Relaxed structures: amorphous Ta37Si35La28 oxynitride with 16% N

A learned potential made each cell by melting and quenching, and set its density. DFT then relaxed only the atoms.

A cell of the glass (La8N8O43Si9Ta10), relaxed in r2SCAN:
78
Lattice="10.4105 0 0 0 10.4105 0 0 0 10.4105" pbc="T T T"
O 2.096 6.474 0.119
La 2.446 4.106 0.393
La 5.982 4.724 0.542
O 8.5 4.674 0.528
O 5.966 0.189 0.583
N 0.423 2.961 0.848
O 3.897 8.46 1.06
Si 1.552 10.231 1.429
O 3.014 0.447 1.527
O 4.309 3.181 1.497
Ta 7.544 7.733 1.54
O 8.98 9.27 1.544
Ta 2.756 7.13 1.725
O 4.189 5.922 1.957
O 9.368 6.957 2.101
N 1.284 8.666 2.084
O 8.769 2.342 2.203
O 6.908 6.104 2.248
Ta 4.671 9.886 2.187
Si 0.007 2.22 2.278
O 0.548 0.696 2.435
O 1.558 5.333 2.436
Si 10.071 8.384 2.45
N 6.399 8.865 2.558
O 5.34 1.215 2.948
Si 4.664 2.745 3.05
La 7.725 0.432 3.206
La 8.796 4.815 3.17
O 0.338 2.934 3.716
N 5.751 3.813 3.807
O 3.912 9.344 3.763
O 3.182 2.525 3.875
O 2.556 7.084 3.893
Si 1.66 5.711 4.014
O 9.77 8.687 4.027
La 5.319 6.175 4.148
O 0.148 5.881 4.587
O 7.895 6.362 4.708
La 1.816 9.333 4.841
O 2.614 4.782 4.961
Si 10.119 2.57 5.225
O 9.694 0.978 5.3
Si 2.7 3.183 5.319
O 8.77 3.44 5.298
O 7.063 0.747 5.362
Ta 9.288 7.294 5.611
La 6.381 3.16 6.065
N 1.11 2.898 6.186
O 0.687 7.895 6.228
N 3.852 2.646 6.439
O 5.365 5.268 6.367
N 8.21 8.726 6.406
Ta 8.332 0.275 6.697
O 2.748 10.278 6.772
O 8.991 6.452 7.343
O 3.536 6.929 7.433
Ta 3.398 1.315 7.664
O 7.546 1.721 7.692
Si 4.874 6.087 7.699
O 10.129 0.242 7.762
O 6.147 7.155 7.839
Si 1.004 3.247 7.899
La 1.434 6.953 8.228
Ta 7.847 7.8 8.234
O 1.569 4.663 8.403
O 9.901 3.153 8.55
O 5.021 1.027 8.562
O 2.022 2.188 8.699
N 7.725 9.782 8.669
O 4.813 5.135 9.027
O 9.708 8.129 9.216
Ta 9.726 10.012 9.423
Ta 6.72 0.926 9.504
O 7.039 2.748 10.107
O 7.182 7.41 10.167
O 8.754 1.052 10.274
Ta 9.118 3.058 10.305
O 0.995 10.251 10.314

A cell of the glass (La8N8O45Si10Ta10), relaxed in r2SCAN:
81
Lattice="10.5364 0 0 0 10.5364 0 0 0 10.5364" pbc="T T T"
Ta 6.185 1.501 0.038
N 1.226 10.187 0.126
O 5.202 8.047 0.23
Si 6.611 8.605 0.79
O 6.777 10.215 0.95
O 2.97 1.805 1.133
La 3.465 9.526 1.169
O 10.011 1.736 1.33
O 6.312 4.989 1.295
N 0.789 5.842 1.675
O 6.066 2.245 1.849
La 8.94 6.442 1.837
Ta 0.225 10.353 1.822
O 9.634 8.94 2.003
Si 5.645 3.847 2.227
O 9.156 4.099 2.226
N 3.967 4.072 2.293
O 6.807 7.901 2.287
Si 3.058 2.692 2.534
O 4.01 7.409 2.79
O 1.507 3.075 2.928
O 1.666 9.919 2.908
Ta 10.104 2.958 3.219
La 2.455 5.727 3.543
N 4.976 9.917 3.487
O 10.085 0.929 3.582
O 3.598 1.698 3.69
O 6.282 3.997 3.729
Ta 5.457 8.14 3.733
La 7.549 0.486 4.116
O 8.489 2.724 4.389
Si 4.341 0.564 4.57
O 0.148 4.385 4.694
N 8.172 5.918 4.678
O 7.348 8.713 4.707
O 3.646 4.736 5.137
Ta 7.432 4.221 5.16
O 5.654 1.029 5.431
O 10.169 8.431 5.435
La 0.882 10.499 5.382
O 4.946 7.545 5.479
Ta 8.532 7.555 5.645
O 3.249 0.059 5.664
O 2.348 7.165 6.131
O 8.888 0.341 6.333
O 5.983 4.177 6.411
O 0.967 2.533 6.542
Ta 10.395 4.437 6.545
Si 4.385 4.486 6.501
O 8.738 3.732 6.735
Si 3.87 7.3 6.686
O 9.809 6.245 7.109
O 7.509 7.572 7.229
O 3.596 3.255 7.269
O 4.298 5.859 7.45
Si 2.027 3.006 7.692
La 4.507 0.207 7.794
O 3.884 8.485 7.786
O 1.259 10.2 7.852
O 1.283 4.481 7.954
La 1.167 7.816 8.107
Ta 8.699 0.128 8.154
O 9.286 8.925 8.485
O 6.919 0.459 8.651
Ta 8.378 6.951 8.859
N 2.263 1.863 8.991
O 7.144 5.693 9.148
Si 1.079 0.561 9.224
N 9.993 1.224 9.166
O 10.01 6.41 9.774
O 2.244 6.706 9.805
N 4.94 2.798 9.91
O 4.623 0.233 10.111
La 4.858 5.599 10.135
Si 3.275 2.602 10.235
O 10.321 3.761 10.207
O 7.912 2.369 10.337
O 2.668 4.127 10.336
Si 9.533 2.38 10.393
Ta 1.053 5.321 10.471
O 7.827 7.902 10.477

A cell of the glass (La8N9O46Si10Ta11), relaxed in r2SCAN:
84
Lattice="10.6539 0 0 0 10.6539 0 0 0 10.6539" pbc="T T T"
O 0.613 2.659 0.023
O 0.341 7.989 0.072
La 4.943 0.602 0.235
O 7.157 4.76 0.237
O 3.462 2.771 0.41
O 8.568 2.125 0.711
Ta 1.915 6.616 0.749
O 3.573 5.648 1.1
O 5.837 2.521 1.263
O 1.341 10.163 1.31
O 0.377 5.648 1.516
La 6.425 7.129 1.55
O 5.112 9.086 1.638
Ta 4.41 3.925 1.683
O 8.12 10.289 1.736
Ta 7.487 3.579 1.849
Si 8.654 1.096 2.089
La 1.732 1.763 2.143
O 8.746 6.926 2.108
O 3.868 0.52 2.375
O 1.948 7.573 2.438
La 10.02 9.06 2.434
O 10.18 0.947 2.586
O 6.101 4.78 2.566
Si 9.775 5.755 2.57
N 9.025 4.258 2.844
Si 4.543 9.828 2.968
N 3.534 3.41 3.138
N 7.762 2.093 3.229
O 3.56 8.963 3.93
O 5.835 10.238 3.906
O 10.355 6.3 4.013
Si 2.223 8.021 3.979
O 6.423 7.728 4.28
O 0.926 8.862 4.454
O 8.486 9.344 4.504
O 1.863 1.983 4.578
Ta 8.605 3.117 4.706
Si 6.889 9.298 4.721
O 2.558 6.719 4.892
La 4.24 2.75 5.303
N 8.136 5.208 5.302
O 9.788 1.8 5.375
Si 9.814 5.66 5.42
O 10.404 4.103 5.487
N 4.8 5.182 5.548
Ta 6.449 6.172 5.478
Si 3.195 5.656 5.946
O 7.224 2.764 6.023
Ta 0.905 2.435 6.06
O 2.362 4.263 6.197
La 10.134 9.326 6.296
O 6.644 9.733 6.279
O 0.878 0.479 6.642
O 10.28 6.637 6.599
O 6.503 7.175 6.967
O 2.723 1.974 7.105
O 3.169 6.451 7.404
N 5.539 1.384 7.493
N 4.14 9.549 7.457
Si 5.681 10.377 7.452
Si 6.947 2.309 7.601
Ta 2.527 0.043 7.726
O 0.313 2.655 8.071
O 8.859 8.484 8.117
N 1.583 9 8.18
O 8.271 1.701 8.341
O 6.634 3.696 8.47
Ta 3.487 7.943 8.497
O 7.828 6.084 8.761
Ta 7.141 8.048 8.761
La 10.186 6.551 8.933
O 6.381 9.866 8.857
La 2.313 3.383 9.172
O 5.158 7.519 9.225
O 9.174 4.062 9.412
Si 7.646 4.609 9.351
N 2.64 0.436 9.59
Ta 9.831 2.133 9.56
O 10.345 0.228 9.714
O 1.597 5.623 9.762
Ta 1.173 9.748 10.161
O 2.819 8.098 10.353
O 7.6 7.969 10.518

A cell of the glass (La8N9O46Si10Ta11), relaxed in r2SCAN:
84
Lattice="10.6539 0 0 0 10.6539 0 0 0 10.6539" pbc="T T T"
O 10.58 0.29 0.33
O 9.007 2.482 0.253
N 1.568 3.235 0.277
O 5.402 4.08 0.283
Si 2.973 7.383 0.319
O 1.362 7.393 0.366
Si 5.146 9.102 0.449
Ta 7.314 3.388 0.45
O 3.487 5.861 0.58
N 7.882 5.366 0.75
Si 9.74 1.357 1.167
O 6.317 1.74 1.188
N 3.749 8.551 1.336
Si 4.426 4.827 1.383
Ta 6.754 6.704 1.5
O 6.123 9.824 1.54
La 10.002 8.819 1.573
O 8.505 0.422 1.738
O 3.556 3.586 1.932
Si 6.901 0.486 2.087
Ta 1.567 3.343 2.156
O 0.018 2.064 2.355
O 7.742 3.469 2.43
O 7.813 7.746 2.483
N 5.395 5.64 2.572
O 1.406 9.624 2.557
O 1.102 5.024 2.754
Si 2.824 8.851 2.771
O 2.476 7.287 3.215
O 10.446 7.25 3.207
O 2.404 2.29 3.649
Si 1.133 6.455 3.595
O 6.776 0.479 3.693
O 3.535 9.698 3.931
O 9.563 10.085 3.908
Ta 7.857 3.712 4.255
Si 5.031 5.472 4.299
La 0.938 0.397 4.495
N 3.599 4.699 4.715
O 9.003 5.033 4.688
Si 3.077 3.146 4.946
O 6.237 4.455 4.974
O 8.403 2.166 5.072
O 5.051 6.888 5.076
Ta 8.225 0.051 5.162
O 1.029 6.307 5.187
La 9.3 7.274 5.318
O 7.595 8.923 5.368
La 5.166 9.325 5.51
O 4.116 2.264 5.89
O 1.806 2.961 5.972
O 9.639 0.15 6.376
La 2.938 6.363 6.524
O 6.739 0.395 6.598
O 1.657 0.287 6.697
O 3.264 8.603 6.879
Ta 2.724 1.756 7.303
O 4.213 0.299 7.44
O 10.371 7.342 7.401
La 5.643 3.903 7.776
O 5.9 8.72 7.965
O 0.723 2.514 8.21
O 5 6.114 8.182
O 7.445 6.582 8.346
Ta 6.299 0.11 8.45
Ta 3.167 9.587 8.52
La 10.429 0.337 8.564
N 3.288 3.308 8.559
O 1.848 5.82 8.611
Si 5.988 7.288 8.755
O 1.225 9.039 8.833
O 5.877 1.93 9.018
O 2.41 0.684 9.116
Ta 0.494 7.247 9.079
O 7.96 10.609 9.128
Ta 1.486 3.916 9.152
O 10.289 5.027 9.229
O 7.566 3.999 9.284
O 3.433 7.895 9.493
Ta 8.649 5.833 9.64
N 4.765 10.191 9.862
N 9.495 7.485 10.102
La 4.009 1.84 10.543
N 6.011 7.648 10.522

A cell of the glass (La8N8O45Si10Ta10), relaxed in r2SCAN:
81
Lattice="10.5364 0 0 0 10.5364 0 0 0 10.5364" pbc="T T T"
N 2.687 6.441 0.041
O 2.632 2.328 0.321
O 1.31 10.46 0.547
O 6.477 3.831 0.701
Si 2.676 0.727 0.772
O 0.889 4.172 0.856
O 9.177 10.036 1.032
Si 3.697 5.554 1.091
Ta 6.944 5.886 1.073
O 8.472 2.032 1.246
O 6.564 0.303 1.313
La 4.928 9.218 1.447
O 5.08 6.354 1.509
Si 8.112 0.482 1.746
Si 7.645 3.311 1.735
N 0.088 6.84 1.658
N 8.412 4.777 1.801
O 3.242 0.515 2.266
O 7.664 7.19 2.277
O 3.05 4.916 2.44
La 0.679 9.121 2.445
O 0.985 2.108 2.846
Ta 1.313 3.865 2.859
Ta 9.337 6.193 2.913
O 2.995 8.401 2.972
O 6.796 2.99 3.116
O 8.37 0.459 3.358
O 10.354 4.653 3.594
O 5.453 8.881 3.794
Si 3.945 8.421 4.291
N 9.685 7.388 4.397
O 0.265 10.299 4.361
O 2.324 3.641 4.518
O 7.496 5.448 4.503
La 2.306 1.036 4.723
Ta 6.963 3.745 4.82
O 4.278 6.878 4.824
O 1.656 6.297 4.884
Ta 9.346 0.909 5.007
Ta 3.336 5.244 5.123
La 7.249 8.011 5.072
O 8.635 2.79 5.181
N 5.01 4.029 5.358
O 3.383 9.435 5.427
Si 0.252 6.773 5.55
O 0.321 1.693 6.031
N 8.119 0.103 6.204
O 3.929 1.602 6.459
O 6.525 2.471 6.53
O 10.092 5.571 6.479
Si 4.872 2.899 6.664
O 3.001 5.134 6.899
N 0.364 7.839 6.891
O 5.927 8.524 6.973
O 7.816 6.638 7.183
Si 7.371 1.174 7.331
La 10.208 3.385 7.424
La 4.144 9.907 7.773
O 4.62 3.54 8.141
Ta 9.521 6.924 8.052
O 2.878 7.401 8.134
Si 1.478 8.242 8.117
O 8.551 1.826 8.231
O 1.762 9.831 8.169
O 6.122 0.755 8.293
O 5.267 6.21 8.518
Ta 6.614 7.714 8.534
O 8.426 8.526 8.688
Ta 3.575 5.538 8.753
O 1.868 4.28 9.023
O 9.953 5.435 9.197
N 0.425 7.83 9.439
La 10.077 10.473 9.418
O 0.384 2.229 9.461
O 5.555 8.677 9.699
La 5.231 2.258 10.043
O 7.465 6.456 9.984
Si 1.43 3.204 10.162
O 3.882 0.243 10.293
O 4.154 4.5 10.451
Ta 0.746 6.248 10.514

A cell of the glass (La7N9O42Si10Ta10), relaxed in r2SCAN:
78
Lattice="10.3844 0 0 0 10.3844 0 0 0 10.3844" pbc="T T T"
O 1.094 8.997 0.267
O 8.115 8.255 0.411
O 9.673 5.007 0.5
O 2.085 5.451 0.512
O 3.956 1.385 0.794
O 6.703 1.938 0.984
O 5.668 8.025 1.364
O 3.242 8.928 1.523
O 1.189 7.171 1.934
N 2.849 3.596 2.035
Si 9.214 4.983 2.097
O 9.79 9.674 2.105
O 1.685 0.622 2.174
Ta 3.189 1.812 2.438
O 8.343 3.638 2.374
Ta 1.215 9.125 2.425
O 8.412 6.283 2.504
Ta 2.086 5.261 2.578
Ta 6.672 2.744 2.679
O 5.796 4.433 2.656
Ta 4.402 8.236 2.87
La 7.849 8.366 2.879
N 3.719 6.291 2.974
O 0.165 4.905 3.052
O 4.971 1.887 3.288
O 5.666 9.486 3.575
Si 5.134 5.582 3.666
O 5.969 6.955 3.816
N 2.941 9.157 4.05
O 7.515 1.779 4.136
O 0.396 8.503 4.142
O 2.509 1.901 4.462
O 2.194 4.707 4.612
O 10.138 2.262 4.767
O 4.904 4.814 5.075
La 4.808 0.371 5.347
Si 8.57 2.29 5.295
Si 1.192 1.784 5.429
Ta 1.747 8.895 5.469
O 8.252 3.824 5.692
La 0.002 5.056 5.738
O 1.047 0.237 5.893
Ta 3.39 3.855 6.009
O 1.777 7.038 6.221
O 4.605 2.496 6.313
O 9.354 6.965 6.4
O 8.446 1.265 6.535
N 1.523 2.863 6.716
N 6.561 9.68 6.687
O 5.151 7.201 6.851
O 3.197 9.092 6.877
Ta 3.28 7.002 7.427
Si 7.829 0.087 7.494
La 6.721 4.932 7.479
N 3.498 5.042 7.52
Si 6.131 8.321 7.543
Si 9.037 7.67 7.808
O 9.099 9.351 7.786
N 7.401 7.343 8.191
O 8.898 4.67 8.289
Si 1.52 2.353 8.382
O 0.968 0.894 8.869
O 3.062 2.298 8.873
O 10.166 7.215 8.943
N 7.484 0.641 9.042
O 5.362 8.664 9.016
O 6.23 3.188 9.058
O 0.719 3.532 9.22
N 2.703 7.447 9.166
Si 9.585 4.004 9.569
La 3.12 10.13 9.69
Si 7.2 2.113 9.757
O 5.909 5.759 9.896
O 8.756 2.672 10.042
La 4.001 3.967 10.104
Ta 6.509 7.511 10.139
Ta 1.209 7.078 10.25
La 9.544 10.349 10.196
